Relaxed crystal structures

PbCd2TiO6 (R3), relaxed in r2SCAN:
{"group": "R3", "cell": {"a": 5.483, "c": 14.838}, "sites": [["Cd", "3a", 0, 0, 0.365], ["Cd", "3a", 0, 0, 0.638], ["Pb", "3a", 0, 0, 0.1475], ["Ti", "3a", 0, 0, 0.8564], ["O", "9b", 0.3368, 0.0524, 0.2477], ["O", "9b", 0.7158, 0.9931, 0.7605]]}

CdIn2TiO6 (R3), relaxed in r2SCAN:
{"group": "R3", "cell": {"a": 5.41, "c": 14.381}, "sites": [["In", "3a", 0, 0, 0.358], ["Cd", "3a", 0, 0, 0.6324], ["In", "3a", 0, 0, 0.1408], ["Ti", "3a", 0, 0, 0.8541], ["O", "9b", 0.3306, 0.0599, 0.25], ["O", "9b", 0.7163, 1.0149, 0.7589]]}

Ra2PbTiO6 (Fm-3m), relaxed in r2SCAN:
{"group": "Fm-3m", "cell": {"a": 8.367}, "sites": [["Ra", "8c", 0.25, 0.25, 0.25], ["Pb", "4a", 0, 0, 0], ["Ti", "4b", 0.5, 0.5, 0.5], ["O", "24e", 0.2623, 0, 0]]}

K2TiTeO6 (Fm-3m), relaxed in r2SCAN:
{"group": "Fm-3m", "cell": {"a": 7.813}, "sites": [["K", "8c", 0.25, 0.25, 0.25], ["Te", "4a", 0, 0, 0], ["Ti", "4b", 0.5, 0.5, 0.5], ["O", "24e", 0.247, 0, 0]]}

Ba2PbTiO6 (Amm2), relaxed in r2SCAN:
{"group": "Amm2", "cell": {"a": 8.159, "b": 5.951, "c": 6.013}, "sites": [["Ba", "4c", 0.2594, 0, 0.505], ["Pb", "2a", 0, 0, -0.007], ["Ti", "2b", 0.5, 0, 0.0309], ["O", "4c", 0.2671, 0, 0.9741], ["O", "4d", 0, 0.2495, 0.2419], ["O", "4e", 0.5, 0.2352, 0.2265]]}

Ba2PbTiO6 (P4mm), relaxed in r2SCAN:
{"group": "P4mm", "cell": {"a": 5.809, "c": 4.277}, "sites": [["Ba", "2c", 0.5, 0, 0], ["Pb", "1a", 0, 0, 0.4864], ["Ti", "1b", 0.5, 0.5, 0.5298], ["O", "1a", 0, 0, 0.9834], ["O", "1b", 0.5, 0.5, 0.9479], ["O", "4d", 0.2628, 0.2628, 0.4717]]}

Ba2PbTiO6 (Pmc21), relaxed in r2SCAN:
{"group": "Pmc2_1", "cell": {"a": 8.269, "b": 5.899, "c": 5.95}, "sites": [["Ba", "4c", 0.2644, 0.251, 0], ["Pb", "2a", 0, 0.2498, 0.4904], ["Ti", "2b", 0.5, 0.2501, 0.525], ["O", "2a", 0, 0.0467, 0.1926], ["O", "2a", 0, 0.452, 0.7872], ["O", "2b", 0.5, 0.0173, 0.73], ["O", "2b", 0.5, 0.4912, 0.7205], ["O", "4c", 0.2675, 0.2498, 0.4763]]}

Ba2PbTiO6 (P63/mmc), relaxed in r2SCAN:
{"group": "P6_3/mmc", "cell": {"a": 5.914, "c": 19.391}, "sites": [["Ba", "2a", 0, 0, 0], ["Ba", "4f", "1/3", "2/3", 0.1388], ["Ba", "2d", "2/3", "1/3", 0.25], ["Pb", "4f", "2/3", "1/3", 0.0642], ["Ti", "4e", 0, 0, 0.1813], ["O", "6g", 0.5, 0, 0], ["O", "12k", 0.8396, 0.6792, 0.129], ["O", "6h", 0.1464, 0.2928, 0.25]]}

Ra2PbTiO6 (P4mm), relaxed in r2SCAN:
{"group": "P4mm", "cell": {"a": 5.871, "c": 4.355}, "sites": [["Ra", "2c", 0.5, 0, 0], ["Pb", "1a", 0, 0, 0.4905], ["Ti", "1b", 0.5, 0.5, 0.5358], ["O", "1a", 0, 0, 0.9877], ["O", "1b", 0.5, 0.5, 0.9439], ["O", "4d", 0.2632, 0.2632, 0.4786]]}

Sr2PbTiO6 (P21/c), relaxed in r2SCAN:
{"group": "P2_1/c", "cell": {"a": 8.209, "b": 5.7, "c": 5.665, "beta": 89.67}, "sites": [["Sr", "4e", 0.2723, 1.0034, 0.0103], ["Pb", "2c", 0, 0, 0.5], ["Ti", "2d", 0.5, 0, 0.5], ["O", "4e", 0.2672, 0.0447, 0.4956], ["O", "4e", 0.0248, 0.6752, 0.325], ["O", "4e", 0.481, 0.7507, 0.2497]]}

Ra2PbTiO6 (P63/mmc), relaxed in r2SCAN:
{"group": "P6_3/mmc", "cell": {"a": 5.999, "c": 19.529}, "sites": [["Ra", "2a", 0, 0, 0], ["Ra", "4f", "1/3", "2/3", 0.1364], ["Ra", "2d", "2/3", "1/3", 0.25], ["Pb", "4f", "2/3", "1/3", 0.0642], ["Ti", "4e", 0, 0, 0.1815], ["O", "6g", 0.5, 0, 0], ["O", "12k", 0.8402, 0.6804, 0.1287], ["O", "6h", 0.143, 0.286, 0.25]]}

Ra2PbTiO6 (Amm2), relaxed in r2SCAN:
{"group": "Amm2", "cell": {"a": 8.229, "b": 6.051, "c": 6.118}, "sites": [["Ra", "4c", 0.2576, 0, 0.503], ["Pb", "2a", 0, 0, 0.9937], ["Ti", "2b", 0.5, 0, 0.0344], ["O", "4c", 0.2672, 0, 0.9762], ["O", "4d", 0, 0.2485, 0.2435], ["O", "4e", 0.5, 0.2309, 0.2235]]}
